Relaxed structures from a DFT study of Na on Al's site in InAl7N8 (Cm)

They can include metastable forms and reference structures, such as a clean host or a free molecule. Learned potentials proposed many of the starting structures, and made any amorphous part.

A periodic cell (Al27In4N32Na, charge -2), relaxed in r2SCAN:
64
Lattice="-5.0701 6.3149 5.4776 5.0701 6.3149 -5.4776 -5.1002 6.3149 -5.4806" pbc="T T T"
Al -0.003 11.04 -8.192
N -0.741 9.478 -7.44
Al -2.646 9.47 -7.332
Na -2.506 12.63 -7.339
N -0.248 12.63 -7.274
Al -2.646 15.791 -7.332
N -3.01 6.316 -5.474
N 1.917 6.316 -5.451
In 5.047 6.316 -5.473
N -3.178 9.475 -5.455
In 0.002 9.479 -5.486
N 2.108 9.515 -5.5
In -5.057 12.63 -5.525
N -3.178 15.786 -5.455
Al -0.031 6.316 -5.443
Al -5.127 9.48 -5.442
Al -5.127 15.781 -5.441
N -3.034 12.63 -5.202
N -0.699 7.783 -4.506
Al -2.558 7.899 -4.547
Al 2.514 7.938 -4.523
N -5.76 8.01 -4.459
N -5.755 10.942 -4.463
Al -2.557 11.054 -4.483
Al -2.557 14.206 -4.483
N -5.755 14.319 -4.463
N -5.76 17.251 -4.459
N -0.66 11.152 -4.447
N 1.773 4.513 -2.866
N 1.773 8.119 -2.866
N -3.152 4.684 -2.751
Al -0.038 4.733 -2.753
N -3.153 7.947 -2.751
Al -0.038 7.898 -2.752
Al -5.074 7.905 -2.714
Al -5.103 11.029 -2.725
N -3.196 11.011 -2.665
Al -0.008 11.067 -2.711
Al -5.103 14.232 -2.725
N -3.196 14.25 -2.665
N -0.752 6.315 -1.983
N -5.811 9.468 -1.962
N -0.73 12.63 -1.959
N -0.602 3.139 -1.801
Al -2.497 3.167 -1.826
Al -2.698 6.316 -1.828
Al -2.498 9.465 -1.826
N -0.602 9.492 -1.801
Al -7.587 12.63 -1.817
N -5.665 12.63 -1.817
Al -2.621 12.631 -1.826
Al -5.086 6.316 0.046
N -2.962 9.432 -0.023
In -5.068 9.467 -0.008
N -3.118 6.315 0.071
Al -7.628 11.047 0.93
Al -2.524 4.745 0.969
N -5.73 7.794 1.031
Al -2.524 7.886 0.969
Al -2.556 11.008 0.955
N -5.769 11.163 0.971
N -3.167 4.792 2.781
N -3.167 7.839 2.78
Al -5.078 7.879 2.767

A periodic cell (Al27In4N32Na, atomic moments summing to 1.4 μB), relaxed in r2SCAN:
64
Lattice="-5.0701 6.3149 5.4776 5.0701 6.3149 -5.4776 -5.1002 6.3149 -5.4806" pbc="T T T"
Al -0.004 11.022 -8.201
N -0.74 9.479 -7.439
Al -2.624 9.436 -7.301
Na -2.553 12.63 -7.342
N -0.307 12.63 -7.255
Al -2.625 15.824 -7.303
N -3.003 6.316 -5.481
N -3.175 9.474 -5.453
In 0.004 9.478 -5.487
N 2.109 9.508 -5.495
N -3.175 15.786 -5.454
Al -0.038 6.315 -5.447
N 1.913 6.316 -5.447
Al -5.127 9.472 -5.442
Al -5.127 15.788 -5.442
N -3.036 12.63 -5.166
Al 2.533 7.927 -4.566
N -0.698 7.786 -4.504
Al -2.562 7.888 -4.545
N -5.759 8.003 -4.457
N -5.743 10.944 -4.468
Al -2.536 11.009 -4.46
N -0.658 11.152 -4.453
N -5.743 14.317 -4.468
Al -2.536 14.251 -4.461
N -5.759 17.258 -4.457
N 1.768 4.494 -2.876
N 1.768 8.136 -2.876
Al -0.082 4.723 -2.756
Al -0.08 7.909 -2.757
N -3.159 4.706 -2.736
Al -5.075 7.924 -2.723
N -3.16 7.925 -2.736
Al -5.106 11.034 -2.721
N -3.199 11.015 -2.671
Al -0.017 11.072 -2.712
Al -5.105 14.227 -2.721
N -3.198 14.246 -2.671
N -0.717 6.316 -1.982
N -5.811 9.468 -1.962
N -0.731 12.63 -1.959
N -0.599 3.141 -1.805
Al -2.502 3.166 -1.824
Al -2.644 6.316 -1.825
Al -2.502 9.465 -1.824
N -0.6 9.49 -1.804
Al -7.581 12.63 -1.818
N -5.666 12.631 -1.82
Al -2.617 12.63 -1.823
In 0.009 6.315 -0.036
N -2.962 9.438 -0.017
In -5.067 9.468 -0.01
In -0.009 12.631 -0.004
Al -5.065 6.315 0.077
N -3.113 6.316 0.051
Al -2.537 11.02 0.91
Al -7.632 11.057 0.931
Al -2.521 4.744 0.96
N -5.728 7.794 1.025
Al -2.521 7.887 0.96
N -5.768 11.16 0.974
N -3.172 4.784 2.764
N -3.172 7.847 2.764
Al -5.087 7.874 2.766

A periodic cell (Al27In4N32Na, charge +2), relaxed in r2SCAN:
64
Lattice="-5.0701 6.3149 5.4776 5.0701 6.3149 -5.4776 -5.1002 6.3149 -5.4806" pbc="T T T"
Al 0.042 11.034 -8.188
Na -2.231 12.872 -7.503
N -0.754 9.505 -7.424
Al -2.644 15.835 -7.381
N -0.096 12.636 -7.261
Al -2.587 9.313 -7.12
N -3.401 11.661 -6.097
Al -0.018 6.328 -5.456
In -5.043 6.37 -5.48
N 1.926 6.351 -5.504
In 0.032 9.487 -5.459
N 2.125 9.538 -5.494
Al -5.099 15.822 -5.465
N -3.16 15.818 -5.483
N -3.189 9.232 -5.351
Al -5.123 9.423 -5.398
Al -2.499 7.778 -4.472
N -0.656 7.778 -4.508
Al 2.505 7.965 -4.526
Al -2.546 10.785 -4.519
N -5.705 10.955 -4.485
N -0.727 11.182 -4.481
N -5.704 14.37 -4.456
N -5.79 7.986 -4.427
Al -2.477 14.55 -4.351
N -5.756 17.292 -4.446
N 1.743 8.146 -2.871
N -3.113 4.666 -2.765
N -3.183 11.059 -2.754
Al -5.022 7.947 -2.728
Al -0.063 7.937 -2.747
N -3.144 7.972 -2.729
Al -5.096 11.056 -2.732
Al -0.016 11.099 -2.73
Al -5.112 14.249 -2.701
N -3.197 14.261 -2.696
Al -0.26 4.83 -2.643
N -0.88 6.411 -1.979
N -5.807 9.49 -1.977
N -0.707 12.657 -1.952
Al -2.489 9.474 -1.864
Al -2.583 12.656 -1.895
Al -2.49 3.19 -1.789
N -0.572 3.152 -1.795
N 1.556 4.727 -1.752
Al -2.823 6.35 -1.796
N -0.607 9.545 -1.792
Al -7.576 12.63 -1.835
N -5.656 12.648 -1.828
In -0.144 6.382 -0.062
In -5.07 9.467 -0.041
N -2.967 9.471 -0.011
N -8.024 12.584 -0.007
Al -5.024 6.308 0.062
N -3.093 6.355 0.127
Al -2.395 11.095 0.546
Al -7.566 11.074 0.937
Al -2.504 4.764 0.974
N -5.789 7.776 1
Al -2.501 7.931 0.987
N -5.664 11.159 1.026
N -3.173 4.82 2.752
Al -5.071 7.886 2.765
N -3.166 7.91 2.771

A periodic cell (Al27In4N32Na, charge +2, atomic moments summing to 1.4 μB), relaxed in r2SCAN:
64
Lattice="-5.0701 6.3149 5.4776 5.0701 6.3149 -5.4776 -5.1002 6.3149 -5.4806" pbc="T T T"
Al 0.054 11.028 -8.187
Na -2.164 12.904 -7.581
N -0.752 9.498 -7.427
Al -2.649 15.838 -7.375
N -0.051 12.638 -7.265
Al -2.585 9.328 -7.137
N -3.303 11.703 -6.194
In -5.055 6.36 -5.475
N 1.923 6.352 -5.491
In 0.016 9.484 -5.455
N 2.105 9.538 -5.495
Al -5.1 15.818 -5.462
N -3.16 15.823 -5.481
Al -0.022 6.329 -5.443
N -3.2 9.273 -5.371
Al -5.141 9.42 -5.408
Al -2.509 7.802 -4.479
N -0.67 7.778 -4.5
Al 2.495 7.973 -4.525
Al -2.56 10.808 -4.505
N -5.727 10.931 -4.465
N -0.738 11.187 -4.478
N -5.692 14.354 -4.461
N -5.793 7.981 -4.421
Al -2.477 14.552 -4.351
N -5.754 17.285 -4.439
N 1.735 8.16 -2.871
N -3.106 4.657 -2.768
Al -0.064 7.932 -2.741
Al -5.003 7.956 -2.728
N -3.13 7.983 -2.729
Al -5.111 11.049 -2.719
N -3.196 11.062 -2.747
Al -0.023 11.094 -2.722
Al -5.112 14.238 -2.7
N -3.203 14.249 -2.699
Al -0.255 4.783 -2.626
N -0.862 6.388 -1.972
N -5.808 9.481 -1.965
N 1.643 4.792 -1.877
Al -2.485 9.484 -1.852
N -0.714 12.649 -1.948
Al -2.589 12.653 -1.879
N -0.605 3.127 -1.79
Al -2.5 3.178 -1.789
Al -2.839 6.342 -1.8
N -0.609 9.538 -1.788
Al -7.582 12.637 -1.828
N -5.663 12.644 -1.818
In -0.193 6.33 -0.042
In -5.07 9.463 -0.033
N -2.964 9.475 0.002
N -8.031 12.598 -0.001
Al -5.023 6.309 0.061
N -3.081 6.352 0.133
Al -2.407 11.098 0.596
Al -7.562 11.08 0.939
Al -2.52 4.751 0.986
N -5.789 7.77 1.003
Al -2.497 7.929 0.988
N -5.658 11.155 1.039
N -3.182 4.828 2.761
Al -5.084 7.879 2.771
N -3.172 7.92 2.77

A periodic cell (Al27In4N32Na, charge +4), relaxed in r2SCAN:
64
Lattice="-5.0701 6.3149 5.4776 5.0701 6.3149 -5.4776 -5.1002 6.3149 -5.4806" pbc="T T T"
Al 0.071 10.72 -8.395
N -0.375 12.631 -7.695
N -0.755 9.448 -7.418
Al -2.646 9.459 -7.321
Al -2.644 15.8 -7.321
Na -3.32 12.629 -6.994
N -1.191 12.632 -6.879
N -3.037 6.314 -5.48
N -3.204 9.462 -5.451
In 0.002 9.451 -5.486
N 2.085 9.483 -5.451
N -3.205 15.796 -5.451
Al -0.041 6.314 -5.423
N 1.896 6.316 -5.438
Al -2.558 7.84 -4.561
N -0.718 7.79 -4.484
Al 2.49 7.888 -4.5
N -5.791 8.016 -4.513
N -5.792 17.244 -4.512
N -5.752 10.896 -4.414
N -0.732 11.137 -4.421
N -5.753 14.364 -4.415
Al -2.496 10.685 -4.285
Al -2.495 14.573 -4.285
Al -4.998 8.228 -2.918
N 1.792 4.546 -2.807
Al -0.054 4.697 -2.766
Al -0.055 7.931 -2.766
N 1.791 8.083 -2.805
N -3.181 4.705 -2.724
N -3.18 7.924 -2.724
N -3.227 11.02 -2.655
Al -5.134 11.08 -2.664
Al -5.135 14.18 -2.664
N -3.228 14.241 -2.655
Al -0.033 11.046 -2.629
N -0.695 6.314 -1.976
N -0.751 12.63 -1.969
Al -2.621 6.314 -1.867
N -5.824 9.498 -1.939
N -0.639 3.163 -1.805
N -0.639 9.466 -1.804
Al -7.619 12.629 -1.81
N -5.702 12.63 -1.787
Al -2.622 12.631 -1.783
Al -2.516 3.175 -1.747
Al -2.516 9.455 -1.748
Al -0.053 3.17 -0.008
In -5.067 9.493 -0.008
N -2.985 9.461 0.026
Al -0.053 9.462 -0.007
In -0.034 12.629 -0.016
N -3.131 6.315 0.058
In -0.437 6.312 0.054
Al -4.965 6.315 0.485
Al -7.629 11.103 0.916
Al -2.561 4.658 1.034
Al -2.563 7.972 1.034
Al -2.582 11.057 0.976
N -5.788 11.154 0.994
N -5.802 7.807 1.056
N -3.21 4.781 2.79
N -3.209 7.848 2.791
Al -5.103 7.899 2.848

A periodic cell (Al27In4N32Na, charge +4, atomic moments summing to 1.4 μB), relaxed in r2SCAN:
64
Lattice="-5.0701 6.3149 5.4776 5.0701 6.3149 -5.4776 -5.1002 6.3149 -5.4806" pbc="T T T"
Al 0.006 10.767 -8.419
N -0.441 12.626 -7.852
N -0.774 9.463 -7.427
Al -2.647 9.449 -7.303
Al -2.649 15.808 -7.304
Na -2.826 12.628 -7.057
N -0.481 12.644 -6.663
In 5.023 6.314 -5.469
N -3.214 9.479 -5.45
In -0.026 9.489 -5.485
N -3.212 15.779 -5.45
Al -0.064 6.314 -5.43
N 1.876 6.315 -5.445
N 2.055 9.507 -5.449
Al -2.575 7.838 -4.558
Al 2.486 7.9 -4.554
N -5.81 8.055 -4.571
N -5.809 17.203 -4.571
N -0.73 7.796 -4.5
N -5.758 10.928 -4.425
N -0.763 11.123 -4.356
N -5.757 14.332 -4.426
Al -2.516 10.679 -4.254
Al -2.516 14.579 -4.253
Al -5.065 8.175 -2.941
N 1.769 4.542 -2.835
Al -0.088 4.725 -2.774
Al -0.088 7.905 -2.773
N 1.769 8.085 -2.834
N -3.221 4.708 -2.736
N -3.222 7.922 -2.737
Al -5.153 11.072 -2.666
Al -5.153 14.186 -2.667
N -3.25 11.011 -2.631
Al -0.063 11.027 -2.602
N -3.25 14.248 -2.629
N -0.735 6.314 -1.991
N -5.845 9.48 -1.951
Al -2.662 6.316 -1.851
N -0.759 12.63 -1.95
N -0.656 3.197 -1.8
N -0.656 9.434 -1.802
Al -7.628 12.631 -1.805
N -5.716 12.629 -1.792
Al -2.633 12.629 -1.785
Al -2.544 3.199 -1.745
Al -2.544 9.43 -1.745
Al -0.063 3.197 -0.013
In -0.332 6.317 0.008
N -3.015 9.437 0.029
Al -0.063 9.432 -0.015
In -5.096 9.455 -0.008
N -8.122 12.63 -0.005
N -3.131 6.315 0.091
Al -4.985 6.315 0.568
Al -2.583 11.044 0.921
Al -7.647 11.107 0.92
Al -2.569 4.68 1.032
Al -2.567 7.949 1.03
N -5.802 11.147 0.977
N -5.832 7.823 1.125
N -3.231 4.77 2.798
N -3.231 7.86 2.797
Al -5.134 7.918 2.877

A periodic cell (Al27In4N32Na, charge -1, atomic moments summing to 0.7 μB), relaxed in r2SCAN:
64
Lattice="-5.0701 6.3149 5.4776 5.0701 6.3149 -5.4776 -5.1002 6.3149 -5.4806" pbc="T T T"
Al -0.01 11.028 -8.199
N -0.74 9.476 -7.438
Al -2.638 9.454 -7.325
Na -2.53 12.63 -7.33
N -0.279 12.63 -7.26
Al -2.639 15.807 -7.325
N -3.01 6.316 -5.479
N 1.914 6.315 -5.452
In 5.05 6.316 -5.479
N -3.176 9.474 -5.456
In 0.007 9.473 -5.485
N 2.112 9.509 -5.499
N -3.176 15.787 -5.455
Al -0.034 6.316 -5.442
Al -5.127 9.474 -5.445
Al -5.128 15.787 -5.445
N -3.044 12.63 -5.164
N -0.703 7.784 -4.502
Al -2.564 7.891 -4.546
Al 2.519 7.93 -4.534
N -5.76 8.007 -4.459
N -5.745 10.945 -4.469
Al -2.544 11.021 -4.469
N -0.66 11.153 -4.455
Al -2.544 14.24 -4.47
N -5.745 14.316 -4.469
N -5.76 17.254 -4.459
N 1.777 4.511 -2.863
N 1.777 8.12 -2.863
Al -0.046 4.725 -2.757
Al -0.046 7.906 -2.756
N -3.161 4.7 -2.741
Al -5.08 7.918 -2.721
N -3.162 7.932 -2.741
Al -5.107 11.032 -2.722
N -3.199 11.014 -2.671
Al -0.01 11.068 -2.715
Al -5.107 14.228 -2.722
N -3.199 14.247 -2.672
N -0.73 6.315 -1.986
N -5.81 9.469 -1.96
N -0.731 12.63 -1.965
N -0.603 3.139 -1.805
Al -2.501 3.167 -1.825
Al -2.659 6.316 -1.828
Al -2.501 9.464 -1.825
N -0.604 9.492 -1.805
Al -7.584 12.63 -1.818
N -5.664 12.63 -1.817
Al -2.619 12.63 -1.823
In 0.017 6.315 -0.048
N -2.959 9.437 -0.021
In -5.063 9.473 -0.007
Al -5.065 6.315 0.067
N -3.11 6.316 0.058
Al -2.551 11.016 0.944
Al -7.634 11.055 0.931
Al -2.523 4.742 0.965
N -5.73 7.793 1.022
Al -2.523 7.89 0.965
N -5.774 11.162 0.976
N -3.169 4.792 2.772
N -3.169 7.839 2.772
Al -5.08 7.878 2.762

A periodic cell (Al27In4N32Na, charge +1, atomic moments summing to 0.7 μB), relaxed in r2SCAN:
64
Lattice="-5.0701 6.3149 5.4776 5.0701 6.3149 -5.4776 -5.1002 6.3149 -5.4806" pbc="T T T"
Al 0.035 11.028 -8.179
Na -2.219 12.887 -7.569
N -0.751 9.491 -7.424
Al -2.648 15.844 -7.377
N -0.089 12.639 -7.267
Al -2.609 9.377 -7.142
N -3.286 11.738 -6.104
N 1.923 6.349 -5.492
In -5.056 6.361 -5.474
In 0.015 9.477 -5.457
N 2.107 9.542 -5.502
Al -5.11 15.814 -5.459
N -3.162 15.82 -5.48
Al -0.024 6.321 -5.441
N -3.197 9.238 -5.363
Al -5.126 9.439 -5.415
Al -2.558 10.82 -4.571
Al -2.511 7.791 -4.478
N -0.668 7.769 -4.497
Al 2.5 7.981 -4.532
N -5.732 10.953 -4.481
N -0.719 11.172 -4.471
N -5.7 14.345 -4.466
N -5.792 7.991 -4.427
Al -2.496 14.512 -4.375
N -5.762 17.284 -4.439
N 1.73 8.177 -2.884
N -3.127 4.662 -2.762
N -3.189 11.061 -2.77
Al -5.014 7.949 -2.727
Al -0.071 7.925 -2.735
N -3.138 7.976 -2.723
Al -5.107 11.051 -2.741
Al -0.016 11.093 -2.727
Al -5.119 14.239 -2.704
N -3.206 14.242 -2.706
Al -0.18 4.812 -2.599
N -0.874 6.394 -1.961
N -5.806 9.486 -1.967
Al -2.49 9.49 -1.863
Al -2.588 12.644 -1.887
N -0.71 12.649 -1.949
N -0.61 3.128 -1.797
Al -2.497 3.182 -1.8
N 1.622 4.766 -1.846
Al -2.813 6.342 -1.79
N -0.611 9.542 -1.787
Al -7.582 12.645 -1.826
N -5.661 12.641 -1.816
In -0.047 6.352 -0.066
In -5.075 9.462 -0.027
N -2.967 9.473 -0.002
N -8.03 12.578 0.005
Al -5.04 6.3 0.058
N -3.112 6.352 0.128
Al -2.426 11.093 0.627
Al -2.509 4.768 0.972
N -5.796 7.767 1.002
Al -2.494 7.914 0.981
Al -7.557 11.07 0.956
N -5.653 11.153 1.054
N -3.175 4.832 2.761
Al -5.083 7.887 2.771
N -3.169 7.921 2.769

A periodic cell (Al27In4N32Na, charge +1, atomic moments summing to 2.1 μB), relaxed in r2SCAN:
64
Lattice="-5.0701 6.3149 5.4776 5.0701 6.3149 -5.4776 -5.1002 6.3149 -5.4806" pbc="T T T"
Al 0.005 10.998 -8.221
N -0.741 9.479 -7.439
Al -2.616 9.411 -7.291
Na -2.552 12.631 -7.303
N -0.292 12.63 -7.272
Al -2.616 15.849 -7.291
Al -0.043 6.315 -5.45
N -3.176 9.473 -5.452
In 0.003 9.477 -5.491
N 2.106 9.508 -5.49
N -3.177 15.788 -5.452
N 1.909 6.316 -5.439
Al -5.128 9.473 -5.446
Al -5.129 15.788 -5.446
N -3.076 12.631 -5.122
Al 2.545 7.923 -4.586
N -0.69 7.789 -4.499
Al -2.559 7.884 -4.548
N -5.755 8.001 -4.465
N -5.745 10.938 -4.464
N -0.668 11.158 -4.467
N -5.745 14.322 -4.465
N -5.755 17.26 -4.464
Al -2.537 10.983 -4.446
Al -2.537 14.278 -4.446
N 1.781 4.491 -2.872
N 1.78 8.141 -2.872
Al -0.091 4.719 -2.754
Al -0.091 7.912 -2.754
N -3.154 4.711 -2.733
Al -5.065 7.947 -2.743
N -3.155 7.92 -2.733
Al -5.109 11.036 -2.717
N -3.202 11.018 -2.668
Al -0.024 11.077 -2.718
Al -5.109 14.224 -2.717
N -3.202 14.242 -2.668
N -0.692 6.315 -1.98
N -5.811 9.467 -1.961
N -0.737 12.63 -1.963
N -0.597 3.142 -1.811
Al -2.504 3.164 -1.819
Al -2.615 6.316 -1.836
Al -2.504 9.466 -1.819
N -0.597 9.489 -1.811
Al -7.585 12.63 -1.825
N -5.671 12.63 -1.822
Al -2.619 12.63 -1.817
N -3.111 6.316 0.035
In -0.042 6.315 -0.023
N -2.964 9.438 -0.012
In -5.068 9.469 -0.013
N -8.068 12.63 -0.007
Al -5.046 6.315 0.092
Al -2.526 11.023 0.892
Al -7.629 11.061 0.93
Al -2.522 4.741 0.96
N -5.738 7.788 1.011
Al -2.522 7.891 0.96
N -5.761 11.157 0.979
N -3.181 4.782 2.756
N -3.181 7.85 2.757
Al -5.095 7.869 2.76
In -5.071 6.315 5.461

A periodic cell (Al27In4N32Na, charge +3, atomic moments summing to 0.6 μB), relaxed in r2SCAN:
64
Lattice="-5.0701 6.3149 5.4776 5.0701 6.3149 -5.4776 -5.1002 6.3149 -5.4806" pbc="T T T"
Al -0.004 10.864 -8.357
N -0.515 12.629 -7.765
N -0.756 9.476 -7.425
Al -2.631 9.445 -7.307
Al -2.631 15.815 -7.306
Na -3.002 12.631 -7.23
N -0.916 12.635 -6.578
N -3.041 6.314 -5.477
In 5.031 6.314 -5.453
N -3.2 9.484 -5.454
In -0.016 9.492 -5.477
N 2.069 9.517 -5.465
N -3.199 15.775 -5.454
Al -0.052 6.315 -5.427
N 1.892 6.315 -5.44
Al 2.503 7.918 -4.566
Al -2.577 7.849 -4.549
N -0.73 7.794 -4.505
N -5.794 8.055 -4.546
N -5.793 17.205 -4.544
N -5.754 10.931 -4.425
N -5.754 14.328 -4.425
Al -2.502 10.741 -4.299
N -0.724 11.11 -4.324
Al -2.503 14.517 -4.297
N 1.748 4.486 -2.872
Al -5.076 8.08 -2.881
N 1.747 8.147 -2.874
Al -0.103 4.7 -2.776
Al -0.106 7.928 -2.776
N -3.2 4.712 -2.73
N -3.202 7.917 -2.731
Al -5.142 11.056 -2.668
Al -5.142 14.203 -2.667
N -3.237 11.021 -2.649
Al -0.036 11.036 -2.596
N -3.237 14.237 -2.647
N -0.701 6.314 -1.979
N -5.827 9.468 -1.947
N -0.744 12.629 -1.932
Al -2.536 3.192 -1.769
N -0.647 3.182 -1.786
Al -2.66 6.314 -1.829
Al -2.537 9.437 -1.768
N -0.648 9.447 -1.785
Al -7.605 12.63 -1.798
N -5.692 12.629 -1.791
Al -2.619 12.629 -1.787
Al -0.052 3.191 0.004
In -0.23 6.315 0.02
N -3 9.428 0.014
Al -0.052 9.438 0.005
In -5.085 9.452 0.001
N -3.153 6.314 0.079
Al -5.031 6.315 0.474
Al -2.567 11.027 0.915
Al -7.646 11.095 0.93
Al -2.563 4.708 1.013
Al -2.563 7.922 1.013
N -5.8 11.15 0.972
N -5.794 7.835 1.154
N -3.202 4.78 2.8
N -3.202 7.85 2.8
Al -5.105 7.908 2.882

A periodic cell (Al27In4N32Na, charge -2), relaxed in r2SCAN:
64
Lattice="-5.0701 6.3149 5.4776 5.0701 6.3149 -5.4776 -5.1002 6.3149 -5.4806" pbc="T T T"
Al -0.033 11.04 -8.202
N -0.746 9.474 -7.457
Al -2.651 9.514 -7.317
Al -2.522 12.627 -7.286
N -0.622 12.605 -7.279
Al -2.637 15.796 -7.283
N -3.286 9.732 -5.603
In -5.039 6.347 -5.477
In -0.045 9.46 -5.486
N 2.104 9.477 -5.494
In -5.084 12.616 -5.478
N -2.983 12.673 -5.457
Al -0.02 6.301 -5.449
Al -0.034 12.62 -5.439
N -3.179 15.744 -5.432
Al -5.119 15.792 -5.431
Al -2.578 11.065 -4.552
N -0.369 7.755 -4.461
Na -2.583 7.925 -4.497
Al 2.484 7.888 -4.525
N -5.766 8.02 -4.457
N -5.786 10.951 -4.456
N -0.691 11.162 -4.466
Al -2.543 14.212 -4.517
N -5.759 14.313 -4.469
N -5.74 17.269 -4.465
N 1.891 4.794 -2.754
N -3.189 4.721 -2.711
Al -0.021 4.761 -2.737
Al -5.117 7.92 -2.687
Al 0.015 7.869 -2.717
N 1.938 7.876 -2.668
Al -5.105 11.028 -2.73
N -3.188 11.029 -2.714
Al -0.029 11.061 -2.726
Al -5.111 14.222 -2.725
N -3.192 14.224 -2.714
N -3.305 7.924 -2.397
N -0.717 12.632 -1.968
N -0.725 6.311 -1.947
N -5.835 9.5 -1.944
Al -7.595 12.592 -1.855
Al -2.512 3.161 -1.831
N -0.607 3.157 -1.846
Al -2.628 6.333 -1.794
Al -2.515 9.456 -1.788
N -0.579 9.47 -1.801
N -5.659 12.624 -1.84
Al -2.595 12.622 -1.834
N -8.079 12.4 -0.137
Al -0.024 3.188 0.022
In -5.043 9.465 -0.018
N -3.114 12.6 -0.007
N -3.16 6.289 0.072
N -2.942 9.497 0.06
Al -7.62 11.029 0.934
Al -2.55 4.712 0.95
N -5.731 7.783 1.007
Al -2.536 7.891 0.96
N -5.735 11.138 1.003
Al -2.507 11.076 0.953
N -3.197 4.716 2.722
Al -5.087 7.877 2.753
N -3.175 7.879 2.762

A periodic cell (Al27In4N32Na, atomic moments summing to 1.4 μB), relaxed in r2SCAN:
64
Lattice="-5.0701 6.3149 5.4776 5.0701 6.3149 -5.4776 -5.1002 6.3149 -5.4806" pbc="T T T"
Al -0.036 11.046 -8.199
N -0.743 9.472 -7.459
Al -2.641 9.517 -7.348
Al -2.529 12.623 -7.292
N -0.624 12.615 -7.282
Al -2.635 15.789 -7.293
N -3.265 9.731 -5.61
In -5.091 6.345 -5.478
N 1.955 6.315 -5.471
In -0.043 9.505 -5.509
N 2.085 9.462 -5.469
In -5.095 12.618 -5.471
N -2.994 12.679 -5.468
Al -0.041 12.629 -5.437
Al -5.131 15.787 -5.434
N -3.185 15.765 -5.446
N -0.357 7.735 -4.465
Na -2.61 7.917 -4.521
Al 2.547 7.895 -4.519
N -5.716 8.025 -4.456
N -5.792 10.946 -4.457
Al -2.571 11.088 -4.538
N -0.69 11.162 -4.46
Al -2.545 14.215 -4.514
N -5.765 14.317 -4.469
N -5.737 17.273 -4.468
N 1.888 4.793 -2.757
N -3.192 4.721 -2.699
Al -0.02 4.756 -2.723
Al -5.116 7.916 -2.675
Al 0.006 7.865 -2.655
N 1.917 7.875 -2.704
Al -5.105 11.02 -2.732
N -3.188 11.037 -2.715
Al -0.033 11.065 -2.72
Al -5.104 14.227 -2.736
N -3.193 14.23 -2.714
N -3.273 7.916 -2.416
N -0.713 12.635 -1.959
N -0.733 6.306 -1.948
N -5.832 9.49 -1.944
Al -7.572 12.61 -1.918
Al -2.518 3.153 -1.823
N -0.613 3.159 -1.831
Al -2.623 6.313 -1.77
Al -2.511 9.479 -1.784
N -0.584 9.474 -1.807
N -5.657 12.628 -1.835
Al -2.599 12.635 -1.84
N -8.09 12.347 -0.162
Al -0.028 3.201 0.012
In -5.049 9.45 -0.016
Al -5.056 12.554 -0.007
N -3.169 6.288 0.078
N -2.949 9.502 0.052
Al -2.557 4.72 0.962
N -5.74 7.784 1.015
Al -2.542 7.895 0.952
Al -7.597 10.981 0.989
N -5.734 11.145 1.01
Al -2.512 11.075 0.954
N -3.199 4.724 2.749
Al -5.092 7.884 2.755
N -3.176 7.884 2.764

A periodic cell (Al27In4N32Na, charge +2), relaxed in r2SCAN:
64
Lattice="-5.0701 6.3149 5.4776 5.0701 6.3149 -5.4776 -5.1002 6.3149 -5.4806" pbc="T T T"
Al -0.041 11.03 -8.161
Al -2.618 9.416 -7.579
N -0.76 9.449 -7.443
Al 2.552 9.434 -7.26
Al -2.494 12.611 -7.263
Al -2.583 15.809 -7.255
N -0.611 12.57 -7.249
N -3.354 7.39 -6.023
N -3.55 8.673 -5.975
Al 0.042 6.299 -5.461
In 0.009 9.47 -5.499
In 4.992 6.343 -5.393
N 2.167 9.472 -5.441
N -2.998 12.604 -5.444
Al -5.126 15.774 -5.445
N -3.186 15.791 -5.422
Al -2.566 14.205 -4.534
N -5.719 14.294 -4.489
N -0.17 7.763 -4.443
Al 2.349 7.849 -4.431
N -5.906 7.943 -4.35
N -5.723 10.899 -4.444
N -0.606 11.156 -4.428
N -5.697 17.243 -4.441
Al -2.38 11.394 -4.27
Na -2.302 7.884 -4.197
N -3.199 4.693 -2.655
Al -0.023 4.787 -2.715
N 1.891 4.765 -2.716
Al 0.068 7.875 -2.65
Al -5.099 11.019 -2.702
N -3.171 11.046 -2.674
Al 0.034 11.053 -2.662
Al -5.089 14.214 -2.738
N -3.177 14.21 -2.707
Al -5.146 7.905 -2.635
N 1.948 7.878 -2.558
N -3.329 7.917 -2.343
Al -7.548 12.769 -2.07
N -0.735 6.321 -1.954
N -0.598 3.143 -1.856
N -5.807 9.509 -1.912
N -0.676 12.638 -1.944
Al -2.626 6.318 -1.766
Al -2.507 9.462 -1.769
N -0.573 9.477 -1.798
N -5.682 12.641 -1.812
Al -2.571 12.649 -1.761
Al -5.048 6.315 0.024
In -0.003 6.259 -0.01
In -5.011 9.466 -0.004
N -2.922 9.528 0.043
N -3.098 12.566 0.022
Al -0.356 3.043 0.063
N -3.127 6.248 0.06
Al -2.491 7.882 0.8
Al -2.517 4.724 0.994
N -5.774 7.773 0.966
Al -2.493 11.064 0.964
N -5.797 11.185 0.996
Al -7.544 10.739 1.17
N -3.196 7.896 2.484
Al -5.091 7.868 2.681
N -3.143 4.791 2.833
